Relaxed structures: amorphous SiO2/HfO2 with an oxide layer of 50% P and 50% Sn

Each slab has the added oxide between SiO2 below and HfO2 above. Learned potentials melted, quenched and relaxed it. DFT then relaxed only its middle, for up to 12 steps.

A slab (Hf24O114P4Si24Sn4), relaxed in r2SCAN:
170
Lattice="10.5 0 0 0 10.5 0 0 0 30" pbc="T T F"
O 0.493 5.216 5.19
O 2.573 7.153 5.378
O 10.473 7.84 5.633
O 10.097 2.412 5.794
Si 1.056 6.641 5.816
O 5.292 7.533 5.898
O 3.752 9.564 5.93
O 7.954 8.522 6.043
Si 0.107 3.94 6.182
Si 3.743 7.962 6.23
O 7.368 5.939 6.258
O 5.491 1.182 6.396
Si 6.806 7.455 6.513
O 10.063 10.273 6.52
Si 9.496 8.738 6.585
O 2.925 1.389 6.669
Si 4.159 0.345 6.822
O 8.011 1.134 6.93
Si 9.605 1.288 6.902
O 1.523 3.655 6.886
O 6.892 3.44 7.05
O 9.396 4.462 7.12
Si 6.64 1.864 7.327
Si 7.82 4.749 7.283
O 1.114 6.364 7.408
Si 2.595 2.684 7.56
O 3.295 7.754 7.795
O 3.906 3.559 7.879
O 6.683 7.696 8.125
O 9.544 8.254 8.146
O 5.128 5.672 8.347
O 10.08 1.79 8.396
O 4.412 10.347 8.358
Si 2.109 6.927 8.54
O 7.615 5.301 8.802
O 6.284 1.548 8.893
O 2.072 2.208 8.996
Si 4.027 4.717 9
Si 6.416 6.373 9.01
O 2.695 5.608 9.179
Si 0.541 2.441 9.53
O 1.378 8.024 9.466
Si 5.322 0.397 9.589
Si 10.25 7.984 9.58
O 0.197 3.995 9.872
O 10.033 6.479 10.125
O 6.156 9.752 10.433
O 4.08 4.216 10.575
O 6.301 6.641 10.553
O 9.693 9.1 10.601
O 4.26 0.979 10.66
O 0.315 1.681 10.913
Si 0.184 5.231 10.937
O 1.714 5.417 11.504
Si 3.26 5.041 11.762
Si 3.876 0.383 12.121
O 4.203 6.306 12.083
Si 5.816 6.496 12.082
Si 6.352 9.443 12.053
O 2.818 9.641 12.116
Si 9.475 9.376 12.186
O 9.777 5.114 12.253
Si 10.15 1.812 12.386
O 8.7 2.535 12.371
O 7.909 9.59 12.432
O 6.031 7.973 12.655
O 10.123 0.243 12.772
O 6.634 5.285 12.795
O 5.312 10.449 12.787
O 3.198 1.591 12.931
O 10.405 8.313 13.006
Sn 8.29 4.291 13.144
O 3.262 4.231 13.191
O 0.736 2.486 13.389
Sn 1.576 9.203 13.592
Si 2.04 1.754 14.045
O 1.7 0.339 14.71
P 2.984 4.302 14.712
O 2.487 8.029 14.81
O 1.729 5.115 15.004
O 2.708 2.818 15.107
O 8.473 4.462 15.078
O 8.767 1.955 15.288
O 4.223 4.805 15.433
P 8.88 3.223 16.017
O 10.325 3.526 16.535
Sn 2.526 8.443 16.715
O 4.526 7.888 16.785
O 0.396 8.739 16.793
Sn 0.984 5.082 16.933
O 6.797 9.185 17.029
O 9.919 6.446 17.096
O 7.945 3.382 17.253
O 6.399 6.565 17.283
Hf 4.681 5.354 17.404
O 2.349 6.532 17.43
P 5.92 8.028 17.44
O 2.645 4.006 17.625
O 2.758 10.104 17.644
P 10.122 7.83 17.733
O 8.887 8.441 18.406
O 5.639 4.104 18.645
O 6.071 1.062 18.956
O 8.545 1.107 18.983
Hf 7.227 2.759 19.004
O 0.516 7.656 19.028
O 5.804 8.392 18.986
O 0.815 1.233 19.108
O 0.651 4.81 19.06
O 4.318 6.215 19.105
Hf 7.391 9.928 19.132
Hf 1.964 3.011 19.273
O 2.876 8.242 19.548
Hf 2.302 10.242 19.564
O 3.336 1.589 19.667
Hf 2.264 6.323 19.707
O 8.68 3.23 20.337
O 3.04 4.28 20.318
Hf 9.938 1.156 20.522
O 8.818 6.408 20.586
O 8.808 9.791 20.648
Hf 4.989 1.064 20.686
Hf 9.904 4.777 20.712
Hf 4.936 4.898 20.656
Hf 4.622 8.049 20.706
Hf 9.845 8.064 20.707
O 5.956 2.957 21
O 0.809 9.95 21.026
O 3.754 9.983 20.972
O 6.268 9.953 21.008
O 0.717 2.94 21.059
O 0.825 6.446 21.184
O 6.073 6.49 21.152
O 3.507 6.495 21.341
O 4.952 1.211 22.768
O 10.203 1.208 22.764
O 4.953 4.715 22.771
O 10.204 4.71 22.76
O 4.952 8.211 22.771
O 10.201 8.209 22.761
O 2.232 1.208 22.968
O 7.482 1.207 22.955
O 2.234 4.707 22.965
O 7.483 4.708 22.956
O 2.233 8.21 22.966
O 7.479 8.206 22.963
Hf 1.12 2.957 23.25
Hf 6.368 2.957 23.246
Hf 1.12 6.458 23.246
Hf 1.119 9.957 23.249
Hf 6.367 9.958 23.248
Hf 6.365 6.455 23.254
Hf 8.953 1.205 24.347
Hf 8.956 4.705 24.345
Hf 8.956 8.204 24.347
Hf 3.707 1.208 24.356
Hf 3.705 4.707 24.357
Hf 3.705 8.208 24.358
O 5.003 2.961 24.723
O 10.251 2.96 24.721
O 5.002 6.458 24.732
O 10.251 6.455 24.718
O 5.004 9.96 24.727
O 10.252 9.954 24.721
O 2.56 2.958 24.782
O 7.809 2.955 24.769
O 2.559 6.458 24.777
O 7.81 6.453 24.775
O 2.561 9.958 24.781
O 7.811 9.958 24.77

A slab (Hf24O114P4Si24Sn4), relaxed in r2SCAN:
170
Lattice="10.5 0 0 0 10.5 0 0 0 30" pbc="T T F"
O 1.396 0.926 5.327
O 4.021 1.155 5.368
O 2.792 8.955 5.373
O 6.609 2.054 5.522
O 0.823 3.657 5.632
Si 2.76 0.124 5.787
O 9.337 1.757 5.774
O 4.261 6.503 5.824
O 4.731 3.863 5.897
Si 0.438 2.083 6.017
Si 5.057 2.26 6.055
O 1.676 6.366 6.221
Si 2.963 7.455 6.204
O 9.622 5.495 6.433
Si 7.914 2.068 6.527
Si 0.707 5.04 6.571
Si 5.08 5.308 6.622
O 6.716 5.609 6.635
O 8.079 3.522 7.231
Si 8.201 5.135 7.204
O 2.84 0.066 7.406
O 0.707 1.94 7.599
O 7.493 1.018 7.718
O 5.08 1.998 7.668
O 3.342 8.028 7.681
O 5.368 9.921 7.981
O 1.086 4.467 8.083
O 4.499 5.243 8.151
Si 3.788 9.513 8.174
Si 6.01 0.874 8.397
O 8.447 5.785 8.661
Si 0.792 3.009 8.802
O 8.794 8.45 9.429
O 9.798 2.969 9.478
O 3.529 9.382 9.728
Si 4.535 4.869 9.77
Si 8.791 6.85 9.826
O 5.856 1.173 9.93
O 9.529 0.414 10.104
O 1.764 2.899 10.105
O 4.383 3.307 10.305
O 6.01 5.17 10.371
O 3.411 5.803 10.488
O 10.16 6.335 10.532
Si 8.768 9.578 10.625
Si 9.465 1.938 10.675
Si 4.827 1.896 10.947
O 7.73 6.895 11.018
Si 3.054 9.923 11.146
O 3.557 0.942 11.223
O 1.443 9.848 11.224
O 8.021 2.182 11.326
O 7.385 10.111 11.313
Si 6.569 5.996 11.641
Si 1.389 3.098 11.726
O 9.606 8.897 11.845
O 0.053 2.168 11.865
O 1.029 4.683 12.002
Si 0.212 6.066 12.03
Sn 3.571 6.957 12.082
Si 7.224 1.031 12.172
O 5.714 1.703 12.326
O 5.5 6.959 12.299
O 1.213 7.395 12.331
O 3.571 8.888 12.257
Si 0.633 9.002 12.336
O 2.473 2.659 12.813
O 7.234 5.097 12.827
O 9.623 6.08 13.233
O 7.882 0.798 13.608
O 3.269 6.008 13.717
O 0.629 9.823 13.72
Si 8.25 5.627 13.963
Sn 3.485 1.913 14.365
O 3.812 10.473 14.367
Sn 9.553 0.212 14.489
O 4.468 3.627 14.498
O 9.895 2.217 14.682
O 8.631 8.949 14.728
Si 3.585 4.937 14.846
O 8.525 4.336 14.915
O 7.509 6.799 14.859
O 2.155 4.507 15.437
O 6.184 8.963 15.4
P 7.524 8.253 15.508
P 9.104 3.095 15.65
O 2.41 1.888 16.011
O 4.442 5.718 16.068
O 7.902 2.295 16.184
Sn 4.333 9.814 16.168
O 10.226 0.072 16.398
O 5.043 1.258 16.371
O 10.257 6.441 16.372
O 2.054 9.486 16.591
O 9.999 3.587 16.763
Hf 0.996 5.017 16.913
O 7.955 8.121 16.979
O 4.432 8.017 17.091
P 3.893 6.598 17.227
O 2.391 6.535 17.274
P 0.855 10.049 17.287
Hf 6.597 1.772 17.609
Hf 3.176 1.98 17.772
Hf 9.478 7.165 17.989
O 3.963 0.061 18.198
O 1.287 0.764 18.253
O 7.026 0.003 18.414
O 4.977 2.956 18.37
O 1.876 3.618 18.374
O 8.062 5.806 18.416
O 0.158 9.149 18.381
O 4.442 5.983 18.546
O 0.284 5.707 18.892
O 7.799 2.679 18.951
Hf 7.408 9.358 19.948
O 3.243 1.862 19.987
Hf 0.859 4.216 19.989
O 8.738 7.79 19.966
O 3.542 8.389 19.967
Hf 0.442 0.487 20.136
Hf 3.934 10.327 20.148
O 10.386 2.379 20.217
Hf 7.644 6.085 20.237
O 6.197 7.613 20.209
Hf 4.547 3.349 20.31
Hf 4.377 6.766 20.402
O 9.051 0.005 20.723
Hf 8.166 2.538 20.77
O 2.659 4.784 20.817
O 5.771 5.1 20.831
O 6.116 2.5 20.942
O 9.062 4.534 20.874
O 5.82 10.145 20.902
O 2.072 10.22 20.931
O 0.598 1.049 22.52
O 4.107 1.049 22.522
O 7.597 1.05 22.523
O 0.602 6.3 22.52
O 4.106 6.298 22.521
O 7.6 6.3 22.521
O 0.602 3.769 22.709
O 4.104 3.768 22.711
O 7.606 3.77 22.713
O 0.598 9.02 22.723
O 4.101 9.02 22.72
O 7.596 9.019 22.722
Hf 2.353 4.883 22.998
Hf 5.854 4.886 22.998
Hf 9.353 4.884 22.999
Hf 2.349 10.131 23.004
Hf 5.849 10.136 23.009
Hf 9.346 10.133 23.006
Hf 0.6 2.297 24.103
Hf 4.102 2.297 24.105
Hf 7.602 2.298 24.107
Hf 0.598 7.543 24.109
Hf 4.1 7.544 24.109
Hf 7.596 7.544 24.11
O 2.35 0.997 24.476
O 5.85 1.001 24.486
O 9.347 0.998 24.479
O 2.351 3.439 24.523
O 5.852 3.444 24.524
O 9.354 3.442 24.529
O 2.349 6.244 24.476
O 5.851 6.246 24.48
O 9.35 6.246 24.478
O 2.349 8.687 24.532
O 5.847 8.691 24.538
O 9.346 8.688 24.534

A slab (Hf24O114P4Si24Sn4), relaxed in r2SCAN:
170
Lattice="10.5 0 0 0 10.5 0 0 0 30" pbc="T T F"
O 1.267 0.123 5.334
O 0.49 7.967 5.438
O 6.557 0.323 5.528
O 2.345 2.781 5.506
O 3.813 0.568 5.646
O 9.202 10.196 5.575
O 9.549 5.747 5.827
O 5.148 8.707 5.935
Si 0.176 9.542 5.906
Si 2.338 1.19 5.963
O 1.743 5.409 5.991
O 7.135 4.186 6.152
O 4.388 4.452 6.219
Si 0.481 6.482 6.224
O 7.004 6.656 6.247
Si 5.132 10.328 6.191
Si 2.765 4.144 6.361
Si 8.097 5.47 6.528
Si 7.849 10.387 6.459
Si 6.256 7.944 6.866
Si 5.749 4.013 7.042
O 7.51 8.94 7.13
O 1.971 1.234 7.547
O 0.181 9.492 7.52
O 5.652 2.505 7.596
O 7.8 0.941 7.721
O 5.297 0.058 7.817
O 0.517 6.892 7.798
O 2.685 3.723 7.931
O 8.501 5.274 8.103
O 5.387 7.601 8.197
Si 6.307 1.23 8.368
O 5.978 4.854 8.433
Si 0.326 8.301 8.588
Si 2.272 2.344 8.677
Si 7.315 5.155 9.266
O 1.777 8.612 9.342
O 0.971 2.752 9.571
O 9.587 8.172 9.622
O 3.361 1.706 9.681
Si 5.852 7.763 9.75
O 6.327 1.275 9.947
O 7.062 8.841 10.066
O 7.862 3.996 10.227
O 6.682 6.38 10.174
O 4.405 8.078 10.444
Si 2.82 8.554 10.602
Si 8.532 8.607 10.792
Si 0.966 3.167 11.146
Si 3.186 1.197 11.228
O 2.918 10.074 11.24
O 1.649 4.652 11.34
Si 6.15 1.253 11.55
O 2.12 7.398 11.518
O 9.275 9.857 11.567
O 9.92 3.09 11.667
Si 8.329 3.458 11.688
O 4.6 1.655 11.923
O 1.96 2.071 11.851
O 8.289 7.505 11.969
O 7.321 2.243 12.1
O 6.32 10.301 12.213
Si 1.928 5.969 12.263
O 8.045 4.635 12.74
O 3.295 5.871 13.138
Si 9.796 9.952 13.125
O 0.578 6.02 13.169
Hf 7.536 6.377 13.366
O 0.524 0.424 13.527
O 10.34 8.494 13.583
O 6.319 8.031 14.038
Sn 6.761 9.979 14.086
O 8.603 10.463 14.061
O 5.74 5.731 14.345
Si 0.028 7.067 14.273
Si 4.136 5.353 14.421
O 3.041 0.817 14.62
O 3.767 3.814 14.559
O 8.999 6.572 14.776
O 5.831 0.959 15.021
Sn 1.325 0.271 15.31
Hf 4.259 2.11 15.399
O 1.16 7.177 15.4
O 3.786 6.266 15.778
Hf 5.638 7.423 15.892
O 6.823 9.283 16.087
O 10.16 10.163 16.312
O 1.299 2.02 16.382
O 5.702 3.362 16.418
O 8.082 4.169 16.416
O 2.395 9.41 16.503
O 0.011 5.255 16.799
Hf 1.744 6.058 16.913
O 7.592 1.774 16.982
Sn 8.757 5.986 17.044
Sn 6.208 0.326 17.137
P 7.067 3.238 17.065
O 6.88 6.61 17.078
O 2.32 4.093 17.221
O 9.668 7.852 17.201
O 4.702 8.813 17.202
O 4.283 1.209 17.258
P 9.914 9.301 17.549
P 1.427 2.896 17.612
P 3.227 8.88 17.636
O 2.851 7.447 18.062
O 0.163 3.112 18.429
O 8.683 9.816 18.372
O 0.638 9.423 18.464
O 6.972 3.567 18.578
O 2.251 2.178 18.751
O 3.157 9.712 18.945
O 5.957 0.595 19.111
O 1.242 6.018 19.135
O 8.678 6.051 19.174
Hf 3.97 1.185 19.307
O 4.993 6.14 19.71
Hf 3.073 6.107 20.149
O 4.781 2.667 20.238
Hf 6.685 2.529 20.321
Hf 6.856 6.156 20.258
Hf 0.835 2.582 20.427
Hf 10.28 6.076 20.438
Hf 1.396 9.581 20.353
Hf 8.747 9.704 20.398
O 10.436 0.619 20.46
O 10.248 8.283 20.64
O 10.223 4.162 20.828
O 7.619 7.959 20.838
O 2.516 0.84 20.855
O 7.808 0.917 20.915
O 2.484 4.355 20.871
O 7.389 4.374 20.944
O 2.517 7.867 20.903
O 1.147 2.628 22.517
O 6.394 2.633 22.522
O 1.139 6.131 22.52
O 6.391 6.127 22.507
O 1.14 9.622 22.522
O 6.394 9.623 22.515
O 3.671 2.626 22.715
O 8.92 2.63 22.71
O 3.665 6.127 22.709
O 8.918 6.13 22.719
O 3.668 9.625 22.71
O 8.919 9.631 22.723
Hf 2.556 0.876 23.001
Hf 7.807 0.88 23.006
Hf 2.555 4.377 23
Hf 7.804 4.38 23
Hf 2.55 7.877 23.004
Hf 7.806 7.879 23
Hf 5.14 2.627 24.105
Hf 10.391 2.629 24.099
Hf 5.141 6.126 24.092
Hf 10.389 6.128 24.108
Hf 5.14 9.624 24.098
Hf 10.392 9.628 24.109
O 1.185 0.879 24.472
O 3.993 0.875 24.529
O 6.433 0.876 24.473
O 9.245 0.885 24.534
O 1.184 4.38 24.472
O 3.993 4.378 24.526
O 6.434 4.383 24.473
O 9.242 4.377 24.529
O 1.183 7.879 24.482
O 3.993 7.877 24.525
O 6.433 7.873 24.468
O 9.241 7.88 24.534

A slab (Hf24O114P4Si24Sn4), relaxed in r2SCAN:
170
Lattice="10.5 0 0 0 10.5 0 0 0 30" pbc="T T F"
O 7.506 3.908 5.204
O 5.923 6.235 5.394
O 10.264 2.8 5.481
Si 8.931 3.667 5.99
O 4.933 3.802 6.037
Si 6.281 4.722 5.965
O 3.517 6.931 6.023
O 5.306 8.948 6.036
O 1.143 0.468 6.112
O 2.437 2.69 6.118
O 4.754 1.205 6.329
O 9.44 5.187 6.3
Si 5.055 7.336 6.259
Si 0.943 2.064 6.397
O 1.452 8.335 6.518
Si 3.985 2.627 6.666
O 1.377 5.684 6.843
Si 2.263 7.018 7.026
Si 4.836 10.209 6.994
Si 1.723 9.815 7.096
O 8.547 2.899 7.373
O 3.308 9.922 7.422
O 6.855 5.044 7.454
Si 10.419 5.594 7.521
O 5.298 7.05 7.846
O 0.447 2.175 7.966
O 3.798 2.827 8.271
O 10.167 6.987 8.298
O 5.816 10.239 8.3
Si 6.586 6.3 8.439
O 7.691 7.498 8.504
O 1.031 9.946 8.518
Si 9.658 3 8.551
O 2.628 7.058 8.606
O 10.247 4.505 8.704
Si 9.036 7.358 9.364
Si 6.38 0.492 9.65
O 5.867 2.053 9.666
Si 4.274 2.443 9.745
O 9.489 8.796 9.845
O 7.953 0.325 9.938
O 6.351 5.706 9.918
O 9.123 2.675 9.997
Si 0.455 9.448 9.954
Si 2.825 7.586 10.116
O 3.516 1.059 10.198
O 3.833 8.839 10.195
O 3.862 3.706 10.646
O 8.809 6.301 10.561
O 1.424 8.308 10.603
O 10.495 0.134 11.032
O 3.408 6.366 11.014
Si 4.084 10.228 10.962
O 5.694 10.337 10.98
Si 7.397 5.715 11.17
Si 8.812 0.223 11.347
Si 8.795 3.084 11.533
O 7.598 4.167 11.628
Si 3.438 4.878 11.683
O 8.526 1.617 12.164
O 1.927 4.758 12.245
O 10.043 3.772 12.252
O 6.836 6.693 12.296
O 8.412 9.537 12.325
O 3.474 10.287 12.46
O 1.66 2.243 12.845
O 4.45 4.653 12.94
Si 0.967 3.685 12.977
Sn 7.498 8.171 13.374
Hf 1.679 0.37 13.462
O 9.521 7.337 13.497
O 5.133 2.09 13.625
O 1.006 8.906 13.601
O 5.907 9.252 13.87
Si 4.861 3.61 14.113
Sn 4.785 0.245 14.242
P 10.49 8.079 14.368
O 0.705 4.121 14.546
O 0.127 1.08 14.68
O 2.933 0.278 14.893
O 6.026 4.227 15.01
O 3.503 3.521 15.127
O 7.474 7.274 15.098
O 0.816 7.092 15.364
O 9.825 8.948 15.449
P 10.219 1.183 16.115
Sn 0.613 5.214 16.117
O 5.32 0.375 16.275
O 8.748 0.883 16.395
P 3.235 3.442 16.643
Si 6.957 7.412 16.582
O 10.4 2.565 16.846
O 5.553 6.617 16.804
Sn 6.094 4.729 16.92
O 0.642 0.258 17.006
O 2.522 2.179 16.994
O 2.361 4.723 16.977
O 6.83 8.995 16.992
O 7.749 3.741 17.202
Hf 0.385 8.643 17.245
O 4.528 3.596 17.448
P 5.943 10.166 17.442
O 8.028 6.638 17.527
O 0.295 6.085 17.921
Hf 8.411 2.102 18.059
O 6.851 0.662 18.245
O 2.037 8.849 18.192
O 9.588 9.028 18.544
Hf 1.285 1.683 18.644
O 5.063 9.716 18.613
O 9.563 3.823 19.036
O 6.402 4.934 19.046
Hf 8.421 5.517 19.152
O 9.859 1.321 19.263
O 2.323 3.433 19.296
Hf 1.622 5.366 19.47
O 2.61 0.684 19.633
O 2.54 6.975 19.972
O 7.53 2.17 20.113
Hf 2.664 9.03 20.064
O 8.999 7.006 20.233
Hf 6.022 0.254 20.285
O 4.946 1.936 20.348
Hf 9.449 8.852 20.474
Hf 6.107 3.67 20.562
Hf 9.643 2.862 20.804
O 0.972 2.165 20.93
Hf 3.003 2.44 20.957
O 0.587 4.732 20.986
O 0.871 9.367 20.956
O 4.415 9.753 21.038
O 7.769 9.858 20.962
O 4.221 4.201 21.084
O 7.976 4.482 21.052
O 2.61 0.873 22.678
O 6.11 0.876 22.678
O 9.611 0.872 22.68
O 2.608 6.12 22.662
O 6.106 6.124 22.662
O 9.612 6.12 22.666
O 2.61 3.591 22.863
O 6.111 3.595 22.865
O 9.613 3.591 22.861
O 2.609 8.845 22.87
O 6.111 8.849 22.873
O 9.609 8.845 22.869
Hf 0.862 4.707 23.144
Hf 4.359 4.707 23.144
Hf 7.863 4.707 23.142
Hf 0.86 9.959 23.161
Hf 4.36 9.959 23.16
Hf 7.861 9.961 23.163
Hf 2.61 2.122 24.261
Hf 6.111 2.125 24.26
Hf 9.612 2.125 24.26
Hf 2.609 7.366 24.252
Hf 6.109 7.367 24.252
Hf 9.609 7.368 24.253
O 0.863 0.826 24.637
O 4.361 0.825 24.636
O 7.861 0.827 24.637
O 0.863 6.071 24.621
O 4.358 6.07 24.619
O 7.858 6.072 24.615
O 0.86 3.269 24.679
O 4.359 3.268 24.677
O 7.863 3.27 24.675
O 0.858 8.513 24.683
O 4.358 8.511 24.681
O 7.86 8.513 24.684

A slab (Hf24O114P4Si24Sn4), relaxed in r2SCAN:
170
Lattice="10.5 0 0 0 10.5 0 0 0 30" pbc="T T F"
O 0.204 5.249 5.285
O 2.096 7.242 5.418
O 9.776 2.42 5.54
O 10 7.893 5.641
O 7.37 8.236 5.623
O 7.091 1.838 5.686
O 8.949 10.359 5.749
O 4.869 7.239 5.754
Si 0.604 6.722 5.906
Si 10.411 3.842 6.122
Si 8.625 1.405 6.172
Si 8.78 8.806 6.222
O 4.255 3.054 6.29
Si 3.409 7.758 6.263
O 3.461 9.398 6.288
Si 6.324 7.329 6.476
Si 5.748 2.313 6.573
O 1.421 3.504 6.705
O 7.015 5.874 6.665
O 9.135 4.276 7.035
O 5.224 0.851 7.094
Si 2.862 2.906 7.212
Si 3.783 0.12 7.319
O 2.651 1.291 7.281
O 6.499 3.457 7.445
Si 7.624 4.631 7.489
O 0.657 6.54 7.523
O 3.221 7.095 7.741
O 8.755 1.414 7.815
O 6.136 8.044 7.94
O 8.639 8.682 7.87
Si 1.826 6.92 8.565
O 3.176 3.6 8.67
Si 7.291 8.768 8.83
O 3.758 9.966 8.78
O 7.843 4.937 9.053
O 7.026 10.352 9.078
Si 7.854 1.232 9.21
O 1.667 8.368 9.34
O 1.88 5.655 9.594
O 6.942 2.539 9.715
O 0.152 2.599 9.767
Si 2.623 9.587 9.892
Si 2.797 4.379 10.056
O 7.519 7.781 10.119
O 1.816 0.464 10.226
Si 7.392 4.033 10.293
O 8.771 1.027 10.53
Si 1.32 1.909 10.714
O 6.425 5.202 10.882
Si 9.585 2.335 11.018
O 2.389 3.074 10.955
O 3.812 5.08 11.109
Si 6.76 6.81 11.201
O 8.625 3.614 11.309
O 3.291 9.142 11.285
O 5.42 7.681 11.48
O 0.286 1.85 12.028
Si 4.202 8.313 12.313
O 7.522 6.592 12.603
Si 3.794 5.448 12.7
O 3.413 7.035 12.928
O 5.274 5.188 13.296
O 2.56 4.583 13.359
O 4.63 9.417 13.474
Si 6.701 5.836 13.831
O 10.346 4.11 14.102
O 8.468 2.104 14.179
O 6.892 10.173 14.152
O 7.721 4.659 14.331
Si 1.423 4.263 14.453
P 5.448 10.141 14.602
Si 8.875 3.586 14.657
O 6.419 7.043 14.836
O 9.436 9.035 14.945
O 4.891 1.004 15.027
Sn 8.637 0.356 15.133
O 1.88 2.858 15.169
O 1.472 5.639 15.384
O 0.069 1.111 15.513
O 5.16 9.368 15.944
O 5.212 5.233 16.015
O 3.345 7.316 16.035
P 1.321 1.695 16.104
O 2.386 0.598 16.264
O 9.025 3.483 16.334
P 2.079 6.62 16.424
Sn 9.295 7.841 16.48
Hf 5.48 7.288 16.602
O 7.709 0.364 16.836
O 9.22 5.854 16.751
O 0.971 7.644 16.777
Hf 4.319 0.67 17.097
O 7.405 7.903 17.084
O 1.097 2.377 17.45
O 3.759 2.567 17.512
P 8.984 4.535 17.481
Sn 4.51 4.417 17.558
O 2.383 5.644 17.632
O 9.49 9.1 18.018
O 7.643 4.393 18.221
Hf 7.292 9.62 18.321
O 5.04 6.232 18.374
O 5.436 8.624 18.42
O 10.093 4.277 18.51
O 5.769 0.713 18.568
O 3.264 0.32 18.924
Hf 0.809 9.03 18.93
O 0.533 0.529 19.216
Hf 2.043 1.932 19.222
O 0.026 7.05 19.181
O 5.257 3.734 19.27
O 2.494 8.083 19.326
Sn 1.922 6.196 19.587
O 2.077 4.04 19.76
O 7.445 7.659 19.995
O 8.002 10.415 20.024
Hf 5.361 7.4 20.062
Hf 7.134 3.912 20.211
Hf 4.903 0.633 20.384
O 8.737 2.612 20.422
Hf 10.302 3.975 20.543
O 3.595 5.998 20.63
Hf 9.609 0.681 20.662
O 3.439 2.08 20.745
O 8.656 5.253 20.711
Hf 9.224 7.214 20.691
Hf 4.048 4.044 20.827
O 10.484 9.124 20.855
O 5.439 9.282 21.026
O 0.703 2.201 21.066
O 6.036 2.289 21.126
O 5.982 5.416 21.096
O 0.66 5.752 21.174
O 4.657 0.441 22.746
O 9.908 0.442 22.745
O 4.657 3.941 22.747
O 9.908 3.94 22.742
O 4.657 7.44 22.744
O 9.906 7.447 22.744
O 1.936 0.445 22.939
O 7.186 0.439 22.945
O 1.936 3.944 22.941
O 7.184 3.938 22.941
O 1.935 7.446 22.936
O 7.185 7.442 22.942
Hf 0.821 2.194 23.227
Hf 6.07 2.188 23.231
Hf 0.821 5.696 23.224
Hf 6.071 5.69 23.229
Hf 0.818 9.196 23.225
Hf 6.07 9.191 23.23
Hf 3.405 0.442 24.331
Hf 8.658 0.44 24.333
Hf 3.407 3.943 24.332
Hf 8.658 3.939 24.328
Hf 3.405 7.444 24.328
Hf 8.657 7.443 24.33
O 4.702 2.191 24.704
O 9.953 2.194 24.701
O 4.703 5.695 24.704
O 9.954 5.695 24.698
O 4.696 9.191 24.698
O 9.949 9.196 24.7
O 2.26 2.195 24.756
O 7.511 2.191 24.758
O 2.261 5.696 24.751
O 7.513 5.69 24.753
O 2.254 9.195 24.755
O 7.506 9.191 24.763
